Relaxed structures from a DFT study of O2 adsorbed on Si-terminated ZrSi2(021) (axes c < a < b)

They can include metastable forms and reference structures, such as a clean host or a free molecule. Learned potentials proposed many of the starting structures, and made any amorphous part.

A slab (O2Si36Zr18), relaxed in rev-vdW-DF2 with the first 30 atoms held:
56
Lattice="9.9472 0 0 -3.7619 9.2084 0 0 0 22.5" pbc="T T F"
Si 2.498 0.55 6
Si 4.559 3.619 6
Si 6.621 6.689 6
Si 7.399 1.712 6.352
Si -0.487 4.781 6.352
Si 1.575 7.851 6.352
Zr 9.669 0.187 7.045
Zr 1.783 3.256 7.045
Zr 3.845 6.326 7.045
Zr 4.782 1.242 7.301
Zr 6.844 4.311 7.301
Zr -1.041 7.381 7.301
Si -0.833 2.787 7.994
Si 1.229 5.856 7.994
Si 3.291 8.926 7.994
Si 2.007 0.879 8.345
Si 4.068 3.949 8.345
Si 6.13 7.018 8.345
Si 5.917 2.707 9.291
Si -1.969 5.777 9.291
Si 0.093 8.846 9.291
Si 8.756 0.8 9.642
Si 0.871 3.869 9.642
Si 2.932 6.939 9.642
Zr 3.141 2.345 10.335
Zr 5.202 5.414 10.335
Zr -2.683 8.484 10.335
Zr 6.14 0.33 10.591
Zr 8.202 3.4 10.591
Zr 0.316 6.469 10.591
Si 0.503 1.889 11.285
Si 2.579 4.963 11.271
Si 4.628 8.013 11.271
Si 5.413 3.058 11.646
Si -2.484 6.11 11.645
Si -0.386 9.168 11.634
Si 7.244 1.828 12.599
Si -0.652 4.88 12.599
Si 1.429 7.949 12.589
Si 2.275 2.966 13.008
Si 4.34 5.994 13.004
Si -3.586 9.049 13.008
Zr 4.609 1.389 13.586
Zr 6.647 4.443 13.63
Zr -1.243 7.485 13.585
Zr 1.687 5.56 13.879
Zr 3.738 8.614 13.879
Zr -0.355 2.465 14.044
Si 2.001 0.881 14.317
Si 3.912 4.076 14.532
Si 5.954 7.115 14.533
Si 6.996 1.944 14.934
Si -0.854 5.066 14.934
Si 1.183 8.113 14.927
O 0.414 1.95 15.853
O 1.626 1.136 15.956

A slab (O2Si36Zr18), relaxed in rev-vdW-DF2 with the first 30 atoms held:
56
Lattice="9.9472 0 0 -3.7619 9.2084 0 0 0 22.5" pbc="T T F"
Si 2.498 0.55 6
Si 4.559 3.619 6
Si 6.621 6.689 6
Si 7.399 1.712 6.352
Si -0.487 4.781 6.352
Si 1.575 7.851 6.352
Zr 9.669 0.187 7.045
Zr 1.783 3.256 7.045
Zr 3.845 6.326 7.045
Zr 4.782 1.242 7.301
Zr 6.844 4.311 7.301
Zr -1.041 7.381 7.301
Si -0.833 2.787 7.994
Si 1.229 5.856 7.994
Si 3.291 8.926 7.994
Si 2.007 0.879 8.345
Si 4.068 3.949 8.345
Si 6.13 7.018 8.345
Si 5.917 2.707 9.291
Si -1.969 5.777 9.291
Si 0.093 8.846 9.291
Si 8.756 0.8 9.642
Si 0.871 3.869 9.642
Si 2.932 6.939 9.642
Zr 3.141 2.345 10.335
Zr 5.202 5.414 10.335
Zr -2.683 8.484 10.335
Zr 6.14 0.33 10.591
Zr 8.202 3.4 10.591
Zr 0.316 6.469 10.591
Si 0.519 1.887 11.282
Si 2.57 4.949 11.29
Si 4.63 8.024 11.297
Si 5.422 3.038 11.648
Si -2.452 6.092 11.636
Si -0.417 9.199 11.658
Si 7.25 1.772 12.612
Si -0.616 4.893 12.602
Si 1.396 7.989 12.6
Si 4.318 5.956 12.914
Si 2.267 2.942 13.025
Si -3.56 9.121 12.963
Zr 4.57 1.419 13.632
Zr 6.635 4.43 13.605
Zr -1.281 7.535 13.6
Zr -0.392 2.509 13.902
Zr 1.73 5.639 13.938
Zr 3.72 8.495 14.091
Si 6.069 7.058 14.433
Si 1.8 1.011 14.536
Si 3.92 4.067 14.52
Si 7.011 1.922 14.941
Si -0.835 5.074 14.941
Si 0.95 8.217 15.029
O 2.287 7.23 15.344
O 5.022 7.726 15.501

A slab (O2Si36Zr18), relaxed in rev-vdW-DF2 with the first 30 atoms held:
56
Lattice="9.9472 0 0 -3.7619 9.2084 0 0 0 22.5" pbc="T T F"
Si 2.498 0.55 6
Si 4.559 3.619 6
Si 6.621 6.689 6
Si 7.399 1.712 6.352
Si -0.487 4.781 6.352
Si 1.575 7.851 6.352
Zr 9.669 0.187 7.045
Zr 1.783 3.256 7.045
Zr 3.845 6.326 7.045
Zr 4.782 1.242 7.301
Zr 6.844 4.311 7.301
Zr -1.041 7.381 7.301
Si -0.833 2.787 7.994
Si 1.229 5.856 7.994
Si 3.291 8.926 7.994
Si 2.007 0.879 8.345
Si 4.068 3.949 8.345
Si 6.13 7.018 8.345
Si 5.917 2.707 9.291
Si -1.969 5.777 9.291
Si 0.093 8.846 9.291
Si 8.756 0.8 9.642
Si 0.871 3.869 9.642
Si 2.932 6.939 9.642
Zr 3.141 2.345 10.335
Zr 5.202 5.414 10.335
Zr -2.683 8.484 10.335
Zr 6.14 0.33 10.591
Zr 8.202 3.4 10.591
Zr 0.316 6.469 10.591
Si 0.499 1.895 11.321
Si 2.582 4.948 11.261
Si 4.637 8.004 11.264
Si 5.411 3.022 11.646
Si -0.412 9.174 11.639
Si -2.501 6.139 11.678
Si 7.257 1.796 12.645
Si -0.65 4.954 12.575
Si 1.412 7.949 12.592
Si 2.257 2.925 12.955
Si 4.33 5.989 12.98
Si -3.556 9.109 13.046
Zr 4.535 1.383 13.612
Zr 6.572 4.417 13.634
Zr -1.277 7.563 13.68
Zr 1.685 5.524 13.867
Zr 3.755 8.557 13.854
Zr -0.366 2.686 14.061
Si 1.812 1.037 14.532
Si 3.909 4.051 14.474
Si 5.976 7.12 14.525
Si 1.204 8.088 14.941
Si 6.884 1.728 14.986
Si -0.911 5.325 15.243
O 7.977 4.003 15.251
O 0.503 4.409 15.338

A slab (O2Si36Zr18), relaxed in rev-vdW-DF2 with the first 30 atoms held:
56
Lattice="9.9472 0 0 -3.7619 9.2084 0 0 0 22.5" pbc="T T F"
Si 2.498 0.55 6
Si 4.559 3.619 6
Si 6.621 6.689 6
Si 7.399 1.712 6.352
Si -0.487 4.781 6.352
Si 1.575 7.851 6.352
Zr 9.669 0.187 7.045
Zr 1.783 3.256 7.045
Zr 3.845 6.326 7.045
Zr 4.782 1.242 7.301
Zr 6.844 4.311 7.301
Zr -1.041 7.381 7.301
Si -0.833 2.787 7.994
Si 1.229 5.856 7.994
Si 3.291 8.926 7.994
Si 2.007 0.879 8.345
Si 4.068 3.949 8.345
Si 6.13 7.018 8.345
Si 5.917 2.707 9.291
Si -1.969 5.777 9.291
Si 0.093 8.846 9.291
Si 8.756 0.8 9.642
Si 0.871 3.869 9.642
Si 2.932 6.939 9.642
Zr 3.141 2.345 10.335
Zr 5.202 5.414 10.335
Zr -2.683 8.484 10.335
Zr 6.14 0.33 10.591
Zr 8.202 3.4 10.591
Zr 0.316 6.469 10.591
Si 0.514 1.894 11.262
Si 2.576 4.965 11.276
Si 4.682 8.041 11.391
Si 5.415 3.032 11.633
Si -0.403 9.19 11.645
Si -2.474 6.089 11.653
Si 7.234 1.791 12.599
Si -0.66 4.877 12.599
Si 1.448 7.969 12.584
Si 2.247 2.989 12.898
Si 4.252 5.996 12.89
Si -3.519 9.162 13.055
Zr 4.559 1.398 13.622
Zr 6.553 4.412 13.648
Zr -1.2 7.515 13.582
Zr -0.393 2.516 13.854
Zr 1.611 5.555 13.886
Zr 3.688 8.581 14.066
O -3.146 7.883 14.363
Si 3.825 4.059 14.518
Si 1.948 1.309 14.588
Si 7.019 1.968 14.932
Si -0.954 5.05 14.94
Si 5.73 6.672 14.928
Si 1.129 8.101 14.912
O 4.596 7.621 15.625
